Relaxed structures from a DFT study of these cases:
- the reaction C6H11O* + H2O → C6H12O + OH* at a full inhibitor layer of 3-hexyne (bound by hexyne + H* → C6H11*; 2.7 per nm²) on amorphous TiO2 with 4.1 OH per nm²
- H2O adsorbed on a full inhibitor layer of 3-hexyne (bound by hexyne + H* → C6H11*; 2.7 per nm²) on amorphous TiO2 with 4.1 OH per nm²

They can include metastable forms and reference structures, such as a clean host or a free molecule. Learned potentials proposed many of the starting structures, and made any amorphous part.

A slab (C24H48O76Ti36), relaxed in r2SCAN+rVV10 with the first 47 atoms held:
184
Lattice="13 0 0 -6.5 11.2583 0 0 0 30" pbc="T T F"
O 7.145 3.862 6
O -3.152 5.491 6.403
O 4.19 3.112 6.476
O 3.922 0.177 6.751
Ti 8.773 4.061 6.781
O -2.293 8.465 6.923
O 9.6 2.466 7.042
Ti 5.65 3.967 7.07
Ti -2.344 6.75 7.475
Ti 3.905 1.723 7.724
O 5.365 5.664 7.66
Ti -2.189 10.043 7.885
O -0.652 6.258 7.987
Ti 9.406 1.253 8.396
O 8.118 4.448 8.43
O 4.618 8.38 8.356
O 4.009 11.092 8.418
O 5.609 2.754 8.466
O 7.615 0.843 8.588
O 2.293 1.978 8.579
O -0.467 9.516 8.633
O -3.709 9.711 8.83
Ti 5.281 6.845 9.042
O 4.681 0.531 9.054
O -3.212 6.684 9.059
O 7.301 7.459 9.077
O 1.489 4.777 9.332
O 6.505 10.214 9.357
Ti 4.756 9.804 9.48
Ti 6.247 1.338 9.596
Ti 8.244 5.801 9.605
Ti 0.101 5.889 9.558
Ti -5.105 9.102 9.731
O 9.809 2.031 9.945
O 3.756 6.204 9.909
Ti 1.299 1.832 10.098
Ti 0.307 9.35 10.187
O 2.165 9.78 10.227
O -0.526 1.768 10.281
O 6.402 5.481 10.282
O 0.693 7.411 10.531
Ti 2.87 4.807 10.566
O -1.097 5.112 10.661
O 4.293 3.589 10.766
O 5.373 8.192 10.752
O -0.17 11.157 10.923
O 1.778 0.325 10.963
O 6.783 2.573 11.089
Ti 10.987 1.416 11.192
O 8.89 5.031 11.154
O 1.801 3.085 11.34
O -1.376 8.982 11.295
O 4.392 10.721 11.264
Ti 5.805 4.256 11.444
O -4.402 8.769 11.432
Ti -2.46 4.953 11.825
Ti 2.676 10.137 11.951
O 10.686 3.05 12.135
O 1.972 5.512 12.109
O 8.792 0.728 12.17
O 4.683 5.628 12.35
Ti 1.532 7.305 12.269
Ti -2.852 8.575 12.322
Ti 5.08 7.543 12.378
O 3.147 8.156 12.35
O 0.955 9.34 12.427
O -2.469 6.766 12.503
Ti 2.162 0.073 12.731
Ti 7.463 1.834 12.696
Ti -0.728 10.364 12.672
O -2.694 10.575 12.778
O 6.802 6.999 13.016
O 11.925 1.192 13.084
Ti 1.86 3.4 13.208
O 6.259 3.895 13.327
O 6.283 0.713 13.484
O 5.479 8.995 13.52
O 2.195 1.648 13.567
O -5.562 10.356 13.665
O -2.205 4.753 13.763
O 0.456 6.912 13.767
Ti -1.487 2.999 13.858
O 0.252 3.638 13.965
H 0.348 5.971 13.976
O -1.08 9.126 14.016
O 3.509 10.521 14.036
Ti 5.456 10.849 13.986
O -3.78 8.192 14.057
Ti 7.31 8.357 14.06
O 8.324 2.625 14.159
Ti 4.72 4.999 14.163
O 3.209 4.04 14.259
Ti -2.941 6.438 14.407
O 4.253 6.74 14.636
H 7.147 0.413 14.935
Ti 7.417 4.207 15.022
O 8.531 5.603 14.993
O 10.685 2.459 15.35
Ti -0.287 8.164 15.373
O 1.434 8.928 15.42
O -1.674 6.812 15.54
H -2.967 10.131 15.463
O 7.875 0.383 15.592
O 5.832 4.856 15.635
Ti 2.743 10.081 15.637
O 12.343 0.045 15.657
H 1.278 1.62 15.703
O 6.73 8.001 15.739
Ti 8.994 1.935 15.902
H 3.864 1.21 16.119
Ti 4.997 7.514 16.111
O 4.019 8.992 16.391
H 5.338 0.319 16.51
O 7.966 3.265 16.53
O 0.725 6.537 16.48
C -2.956 10.356 16.535
H -0.508 3.188 16.644
C 0.921 1.539 16.731
C -0.036 0.381 16.812
C 4.279 0.424 16.753
O -0.999 9.031 16.809
O 9.841 0.334 16.907
H 0.088 5.956 16.91
H -3.996 10.425 16.86
H 1.144 3.657 17.063
H 1.5 6.629 17.072
C 0.377 2.89 17.205
H 3.744 4.117 17.213
C -2.282 9.209 17.225
H 1.794 1.292 17.341
H 8.255 6.497 17.547
H 10.549 2.588 17.644
O 4.716 6.587 17.667
H 4.208 0.746 17.796
H 0.936 10.234 17.783
H 5.52 10.116 17.87
C 6.223 10.94 17.93
H -4.852 8.952 18.042
C 9.59 0.808 18.149
C -2.796 8.366 18.131
H 5.978 4.412 18.247
H 0.11 2.861 18.264
C 3.812 4.466 18.251
C 3.677 5.961 18.254
C 9.907 2.104 18.38
H -2.122 7.591 18.496
C 8.254 6.87 18.573
C -4.203 8.3 18.629
H 6.87 0.33 18.742
H 2.765 7.76 18.743
H 5.222 2.92 18.805
H 2.983 4.017 18.8
C 5.152 4.008 18.831
C 2.667 6.677 18.793
C 1.022 10.713 18.759
H 7.228 6.819 18.947
H 3.096 10.212 19.096
C 2.458 11.105 19.103
H 8.722 3.648 19.169
H 8.869 6.198 19.178
H -5.064 11.027 19.21
H -1.894 4.393 19.343
H 1.276 5.111 19.286
C -6.143 11.233 19.257
H 0.62 6.735 19.374
H 0.273 1.04 19.496
C 9.493 2.954 19.531
H 0.63 10.009 19.495
C 1.513 6.136 19.588
H -4.255 8.654 19.669
H 5.262 4.337 19.868
H 9.007 0.262 20.111
C 10.656 3.758 20.111
H 6.303 9.342 20.158
H 9.018 2.352 20.309
C 6.236 10.41 20.379
H -1.564 3.099 20.499
H 5.179 10.659 20.5
H 10.32 4.405 20.923
C 1.774 6.17 21.097
H 6.736 10.59 21.331
H 2.624 5.535 21.351
H 2.01 7.185 21.425
H 0.902 5.825 21.657

A slab (C24H48O76Ti36), relaxed in r2SCAN+rVV10 with the first 47 atoms held:
184
Lattice="13 0 0 -6.5 11.2583 0 0 0 30" pbc="T T F"
O 7.145 3.862 6
O -3.152 5.491 6.403
O 4.19 3.112 6.476
O 3.922 0.177 6.751
Ti 8.773 4.061 6.781
O -2.293 8.465 6.923
O 9.6 2.466 7.042
Ti 5.65 3.967 7.07
Ti -2.344 6.75 7.475
Ti 3.905 1.723 7.724
O 5.365 5.664 7.66
Ti -2.189 10.043 7.885
O -0.652 6.258 7.987
Ti 9.406 1.253 8.396
O 8.118 4.448 8.43
O 4.618 8.38 8.356
O 4.009 11.092 8.418
O 5.609 2.754 8.466
O 7.615 0.843 8.588
O 2.293 1.978 8.579
O -0.467 9.516 8.633
O -3.709 9.711 8.83
Ti 5.281 6.845 9.042
O 4.681 0.531 9.054
O -3.212 6.684 9.059
O 7.301 7.459 9.077
O 1.489 4.777 9.332
O 6.505 10.214 9.357
Ti 4.756 9.804 9.48
Ti 6.247 1.338 9.596
Ti 8.244 5.801 9.605
Ti 0.101 5.889 9.558
Ti -5.105 9.102 9.731
O 9.809 2.031 9.945
O 3.756 6.204 9.909
Ti 1.299 1.832 10.098
Ti 0.307 9.35 10.187
O 2.165 9.78 10.227
O -0.526 1.768 10.281
O 6.402 5.481 10.282
O 0.693 7.411 10.531
Ti 2.87 4.807 10.566
O -1.097 5.112 10.661
O 4.293 3.589 10.766
O 5.373 8.192 10.752
O -0.17 11.157 10.923
O 1.778 0.325 10.963
O 6.786 2.579 11.086
Ti 10.986 1.414 11.192
O 8.893 5.035 11.155
O 1.802 3.084 11.341
O -1.368 8.979 11.31
O 4.394 10.72 11.263
Ti 5.803 4.257 11.445
O -4.415 8.758 11.432
Ti -2.456 4.95 11.827
Ti 2.676 10.136 11.952
O 10.689 3.049 12.138
O 1.967 5.513 12.11
O 8.799 0.729 12.171
O 4.676 5.628 12.347
Ti 1.532 7.307 12.271
O 3.148 8.154 12.345
Ti -2.863 8.569 12.309
Ti 5.079 7.541 12.376
O 0.96 9.342 12.431
O -2.455 6.765 12.501
Ti 2.166 0.072 12.732
Ti 7.47 1.84 12.691
Ti -0.728 10.363 12.681
O -2.696 10.555 12.785
O 6.802 6.989 13.013
O 11.924 1.188 13.084
Ti 1.865 3.397 13.212
O 6.252 3.899 13.331
O 6.282 0.726 13.472
O 5.49 8.993 13.509
O 2.209 1.646 13.568
O -5.557 10.358 13.666
O -2.186 4.755 13.766
O 0.47 6.935 13.787
Ti -1.483 2.994 13.86
O 0.258 3.622 13.975
H 0.367 5.994 14.003
O -3.77 8.189 14.043
Ti 7.314 8.35 14.05
O 3.515 10.503 14.033
Ti 5.46 10.844 13.985
O 8.332 2.64 14.147
O -1.033 9.172 14.066
Ti 4.715 5.011 14.161
O 3.208 4.043 14.262
Ti -2.926 6.439 14.405
O 4.244 6.75 14.627
H 7.17 0.41 14.887
Ti 7.419 4.221 15.016
O 8.552 5.601 14.992
O 10.685 2.452 15.352
Ti -0.275 8.177 15.409
O 7.893 0.376 15.549
O -1.674 6.835 15.546
O 1.46 8.911 15.5
H -3.045 9.993 15.456
O 5.852 4.921 15.623
Ti 2.766 10.074 15.647
O 12.337 0.043 15.657
H 1.286 1.594 15.73
O 6.746 7.991 15.728
H 3.764 1.128 15.945
Ti 8.99 1.936 15.891
Ti 5.017 7.49 16.111
H 5.279 0.275 16.233
O 4.063 8.984 16.379
O 7.946 3.258 16.517
O 0.693 6.497 16.493
C -2.983 10.302 16.505
C 4.25 0.383 16.578
H -0.492 3.176 16.672
C -0.056 0.371 16.824
C 0.921 1.514 16.755
O 9.809 0.324 16.927
H 0.036 5.927 16.906
O -0.991 9.034 16.853
H -4.008 10.395 16.87
H 1.165 3.633 17.077
H 1.463 6.57 17.092
C 0.394 2.873 17.23
C -2.281 9.208 17.251
H 1.785 1.252 17.372
H 4.281 0.765 17.601
H 8.273 6.527 17.575
H 10.608 2.555 17.652
H 5.135 3.928 17.68
O 4.745 6.592 17.69
H 3.418 3.546 17.821
H 0.409 10.972 17.813
H 5.443 10.13 17.857
C 6.162 10.938 17.936
C 9.503 0.851 18.135
H -4.845 8.981 18.089
H 2.583 7.863 18.153
C -2.787 8.394 18.189
H 0.139 2.852 18.291
C 9.892 2.13 18.354
C 4.327 3.757 18.391
C 3.79 6.22 18.56
C 8.261 6.894 18.603
H -2.106 7.645 18.591
C 2.66 6.939 18.726
C -4.197 8.325 18.675
C 7.171 0.12 18.789
H 6.852 1.164 18.816
H 2.51 10.231 18.937
H 4.566 2.872 18.983
H 7.231 6.84 18.964
C 8.676 0.01 19.055
H 8.661 3.677 19.069
H 0.304 8.31 19.079
H -1.987 4.494 19.216
H 8.871 6.22 19.211
C 4.137 4.968 19.306
H 0.89 5.852 19.334
H -5.157 11.074 19.258
C -6.245 11.219 19.284
C 9.447 3.019 19.463
H 0.108 10.823 19.54
H 0.107 1.012 19.557
C 1.554 6.647 19.707
H -4.256 8.67 19.717
H 5.073 5.156 19.844
C 10.588 3.874 20.01
C 0.718 7.889 19.999
H 8.896 0.298 20.085
H 3.367 4.762 20.051
H 6.292 9.272 20.112
H 8.985 2.438 20.266
H -1.611 3.25 20.414
C 6.146 10.326 20.359
H 5.069 10.499 20.438
H 1.331 8.659 20.474
H 1.967 6.256 20.642
H -0.115 7.661 20.666
H 10.241 4.539 20.801
H 6.592 10.512 21.336

A slab (C24H46O75Ti36), relaxed in r2SCAN+rVV10 with the first 47 atoms held:
181
Lattice="13 0 0 -6.5 11.2583 0 0 0 30" pbc="T T F"
O 7.145 3.862 6
O -3.152 5.491 6.403
O 4.19 3.112 6.476
O 3.922 0.177 6.751
Ti 8.773 4.061 6.781
O -2.293 8.465 6.923
O 9.6 2.466 7.042
Ti 5.65 3.967 7.07
Ti -2.344 6.75 7.475
Ti 3.905 1.723 7.724
O 5.365 5.664 7.66
Ti -2.189 10.043 7.885
O -0.652 6.258 7.987
Ti 9.406 1.253 8.396
O 8.118 4.448 8.43
O 4.618 8.38 8.356
O 4.009 11.092 8.418
O 5.609 2.754 8.466
O 7.615 0.843 8.588
O 2.293 1.978 8.579
O -0.467 9.516 8.633
O -3.709 9.711 8.83
Ti 5.281 6.845 9.042
O 4.681 0.531 9.054
O -3.212 6.684 9.059
O 7.301 7.459 9.077
O 1.489 4.777 9.332
O 6.505 10.214 9.357
Ti 4.756 9.804 9.48
Ti 6.247 1.338 9.596
Ti 8.244 5.801 9.605
Ti 0.101 5.889 9.558
Ti -5.105 9.102 9.731
O 9.809 2.031 9.945
O 3.756 6.204 9.909
Ti 1.299 1.832 10.098
Ti 0.307 9.35 10.187
O 2.165 9.78 10.227
O -0.526 1.768 10.281
O 6.402 5.481 10.282
O 0.693 7.411 10.531
Ti 2.87 4.807 10.566
O -1.097 5.112 10.661
O 4.293 3.589 10.766
O 5.373 8.192 10.752
O -0.17 11.157 10.923
O 1.778 0.325 10.963
O 6.787 2.573 11.08
Ti 10.988 1.417 11.194
O 8.896 5.045 11.16
O 1.803 3.082 11.342
O -1.381 8.986 11.27
O 4.385 10.723 11.266
Ti 5.804 4.255 11.442
O -4.384 8.767 11.432
Ti -2.454 4.952 11.832
Ti 2.666 10.148 11.959
O 10.688 3.051 12.138
O 1.956 5.516 12.101
O 8.776 0.738 12.171
O 4.676 5.612 12.337
Ti 1.532 7.302 12.284
O 3.132 8.15 12.338
Ti -2.83 8.575 12.329
Ti 5.08 7.529 12.379
O 0.938 9.363 12.442
O -2.428 6.766 12.521
Ti -0.745 10.429 12.614
Ti 2.144 0.066 12.73
Ti 7.469 1.872 12.704
O -2.693 10.607 12.741
O 6.801 6.982 13.004
O 11.908 1.18 13.088
Ti 1.852 3.385 13.214
O 6.27 3.887 13.323
O 6.265 0.745 13.465
O 5.473 8.975 13.516
O 2.168 1.633 13.577
O -5.572 10.339 13.661
O -2.2 4.747 13.771
Ti -1.493 2.983 13.868
O 0.55 6.913 13.87
O -1.162 9.128 13.941
O 0.24 3.625 13.967
H 0.292 5.985 13.988
O 3.482 10.488 14.018
Ti 5.435 10.826 13.983
O -3.769 8.168 14.061
Ti 7.316 8.34 14.054
O 8.341 2.649 14.154
O 3.213 4.019 14.241
Ti 4.718 4.993 14.154
Ti -2.896 6.436 14.428
O 4.239 6.734 14.584
H 7.143 0.428 14.89
Ti 7.434 4.226 15.028
O 8.584 5.601 15.02
Ti -0.361 8.261 15.282
O 10.675 2.433 15.358
H -3.097 10.123 15.414
O 7.871 0.374 15.544
O -1.558 6.801 15.519
O 1.396 8.883 15.5
O 5.857 4.923 15.612
Ti 2.726 10.045 15.633
O 12.312 0.021 15.651
O 6.742 7.977 15.722
H 1.276 1.553 15.753
Ti 8.985 1.919 15.908
H 3.733 1.224 16.035
Ti 4.999 7.474 16.079
H 5.238 0.343 16.294
O 4.025 8.971 16.33
O 7.94 3.254 16.522
C -3.038 10.371 16.479
C 4.205 0.441 16.631
H -0.468 3.185 16.662
C -0.091 0.343 16.827
C 0.894 1.477 16.773
O -1.055 9.08 16.757
H -4.064 10.448 16.845
O 9.79 0.287 16.91
H 1.179 3.583 17.148
C 0.384 2.84 17.247
H 2.266 7.301 17.245
C -2.345 9.235 17.167
H 1.745 1.202 17.402
H 8.201 6.494 17.532
O 4.674 6.585 17.63
H 4.229 0.767 17.675
H 10.583 2.506 17.661
H 5.383 10.105 17.844
H 0.407 10.855 17.807
H 0.325 5.884 17.931
C 6.109 10.906 17.933
H 3.758 3.328 17.955
H 5.384 4.01 17.974
C 2.354 6.527 18.005
H -4.911 8.959 18.01
C 9.48 0.793 18.125
C -2.849 8.378 18.065
H 0.082 2.809 18.295
C 3.592 6.088 18.286
C 9.856 2.077 18.351
H -2.168 7.608 18.421
C 4.52 3.776 18.598
C 8.214 6.878 18.554
C -4.247 8.31 18.586
C 1.081 6.136 18.687
H 6.813 1.023 18.842
C 0.668 11.25 18.788
H 7.194 6.826 18.943
H 2.535 10.154 18.911
H 0.34 8.16 18.961
C 2.177 11.182 19.041
H 8.629 3.626 19.068
H -1.998 4.411 19.249
H 8.843 6.216 19.156
H 4.819 3.032 19.34
C 3.979 5.035 19.278
H 1.216 5.234 19.288
H -5.215 11.073 19.255
C -6.308 11.176 19.287
C 9.406 2.958 19.465
H 0.132 10.659 19.532
H 0.005 0.956 19.583
C 0.537 7.269 19.562
H -4.277 8.672 19.624
H 3.124 4.79 19.91
H 4.752 5.457 19.929
C 10.548 3.799 20.033
H -0.4 6.983 20.047
H 8.896 0.21 20.072
H 6.293 9.195 20.067
H 8.929 2.371 20.254
H 1.259 7.533 20.338
C 6.119 10.238 20.342
H 5.039 10.377 20.435
H -1.67 3.167 20.459
H 10.189 4.47 20.815
H 6.568 10.411 21.32

A slab (C18H36O75Ti36), relaxed in r2SCAN+rVV10 with the first 47 atoms held:
165
Lattice="13 0 0 -6.5 11.2583 0 0 0 30" pbc="T T F"
O 7.145 3.862 6
O -3.152 5.491 6.403
O 4.19 3.112 6.476
O 3.922 0.177 6.751
Ti 8.773 4.061 6.781
O -2.293 8.465 6.923
O 9.6 2.466 7.042
Ti 5.65 3.967 7.07
Ti -2.344 6.75 7.475
Ti 3.905 1.723 7.724
O 5.365 5.664 7.66
Ti -2.189 10.043 7.885
O -0.652 6.258 7.987
Ti 9.406 1.253 8.396
O 8.118 4.448 8.43
O 4.618 8.38 8.356
O 4.009 11.092 8.418
O 5.609 2.754 8.466
O 7.615 0.843 8.588
O 2.293 1.978 8.579
O -0.467 9.516 8.633
O -3.709 9.711 8.83
Ti 5.281 6.845 9.042
O 4.681 0.531 9.054
O -3.212 6.684 9.059
O 7.301 7.459 9.077
O 1.489 4.777 9.332
O 6.505 10.214 9.357
Ti 4.756 9.804 9.48
Ti 6.247 1.338 9.596
Ti 8.244 5.801 9.605
Ti 0.101 5.889 9.558
Ti -5.105 9.102 9.731
O 9.809 2.031 9.945
O 3.756 6.204 9.909
Ti 1.299 1.832 10.098
Ti 0.307 9.35 10.187
O 2.165 9.78 10.227
O -0.526 1.768 10.281
O 6.402 5.481 10.282
O 0.693 7.411 10.531
Ti 2.87 4.807 10.566
O -1.097 5.112 10.661
O 4.293 3.589 10.766
O 5.373 8.192 10.752
O -0.17 11.157 10.923
O 1.778 0.325 10.963
O 6.785 2.569 11.084
Ti 10.988 1.418 11.195
O 8.895 5.04 11.158
O 1.802 3.084 11.34
O -1.383 8.986 11.261
O 4.384 10.724 11.267
Ti 5.805 4.257 11.444
O -4.383 8.769 11.432
Ti -2.457 4.953 11.832
Ti 2.668 10.139 11.959
O 10.686 3.052 12.139
O 1.955 5.513 12.102
O 8.777 0.73 12.177
O 4.68 5.604 12.35
Ti 1.526 7.301 12.285
O 3.129 8.143 12.348
Ti -2.825 8.577 12.326
Ti 5.087 7.522 12.378
O 0.935 9.36 12.437
O -2.437 6.764 12.52
Ti -0.746 10.433 12.611
Ti 2.151 0.084 12.73
Ti 7.472 1.866 12.707
O -2.69 10.619 12.731
O 6.808 6.993 12.991
O 11.904 1.185 13.092
Ti 1.85 3.404 13.209
O 6.292 3.893 13.322
O 6.271 0.74 13.472
O 5.471 8.987 13.496
O 2.173 1.653 13.576
O -5.571 10.356 13.652
O -2.22 4.746 13.776
Ti -1.496 2.988 13.87
O 0.529 6.901 13.858
O -1.178 9.119 13.919
O 0.235 3.639 13.96
H 0.262 5.974 13.966
Ti 7.321 8.363 14.03
O 3.482 10.478 14.036
Ti 5.434 10.829 13.981
O -3.771 8.174 14.058
O 8.345 2.624 14.171
O 3.208 4.045 14.239
Ti 4.737 4.98 14.173
Ti -2.918 6.437 14.428
O 4.322 6.724 14.616
H 7.148 0.415 14.908
Ti 7.45 4.194 15.04
O 8.555 5.607 15.023
Ti -0.373 8.261 15.267
O 10.688 2.426 15.365
H -3.109 10.117 15.412
O -1.583 6.813 15.517
O 1.39 8.872 15.453
O 7.87 0.361 15.567
Ti 2.708 10.035 15.638
O 5.841 4.785 15.657
O 6.748 8.032 15.7
O 5.807 11.254 15.658
H 1.226 1.58 15.752
Ti 9.008 1.902 15.925
H 3.705 1.229 15.98
Ti 5.018 7.538 16.112
H 5.22 0.372 16.26
O 3.978 8.967 16.417
O 7.992 3.252 16.541
C -3.041 10.383 16.472
C 4.186 0.466 16.595
H -0.539 3.157 16.704
O -1.041 9.114 16.73
C -0.1 0.328 16.832
C 0.862 1.482 16.776
H -4.063 10.451 16.85
O 9.799 0.282 16.914
H 1.1 3.587 17.188
C -2.321 9.269 17.169
C 0.324 2.824 17.278
H 1.728 1.218 17.388
H 5.33 5.681 17.543
H 4.205 0.815 17.631
H 8.283 6.519 17.595
O 4.937 6.561 17.632
H 10.57 2.496 17.712
H 0.417 10.852 17.809
H 5.396 10.081 17.854
C 6.114 10.889 17.94
C 9.487 0.761 18.141
C -2.789 8.432 18.104
H -4.862 8.973 18.069
H 0.03 2.766 18.327
C 9.852 2.041 18.394
H -2.085 7.686 18.468
C 8.314 6.898 18.619
C -4.178 8.342 18.642
C 0.686 11.184 18.811
H 6.82 0.946 18.939
H 2.565 10.101 18.877
H 7.308 6.825 19.037
C 2.2 11.121 19.041
H 8.677 3.614 19.138
H 8.976 6.249 19.199
H -5.213 11.106 19.258
C -6.309 11.167 19.294
C 9.396 2.885 19.533
H -1.926 4.259 19.481
H 0.168 10.538 19.521
H -0.033 0.937 19.601
H -4.205 8.707 19.678
H 8.93 0.119 20.077
H 6.367 9.166 20.061
C 10.549 3.63 20.204
H 8.85 2.283 20.263
C 6.154 10.199 20.341
H 5.069 10.295 20.434
H 11.274 2.933 20.629
H 10.185 4.274 21.005
H 6.595 10.385 21.322

A molecule (C6H12O), relaxed in r2SCAN+rVV10:
19
C6H12O
O 1.244 -0.619 -0.977
H -0.282 1.008 1.505
C -1.363 1.966 -1.212
C -0.025 2.001 -0.466
C 0.131 0.877 0.512
C 0.701 -0.302 0.24
C 0.823 -1.442 1.194
C 0.034 -2.673 0.744
H -1.47 1.036 -1.775
H -1.457 2.802 -1.908
H -2.195 2.016 -0.508
H 0.066 2.955 0.061
H 0.797 2.005 -1.195
H 1.882 -1.705 1.287
H 0.483 -1.109 2.176
H 0.154 -3.49 1.457
H 0.378 -3.018 -0.23
H -1.029 -2.441 0.666
H 1.128 0.13 -1.571
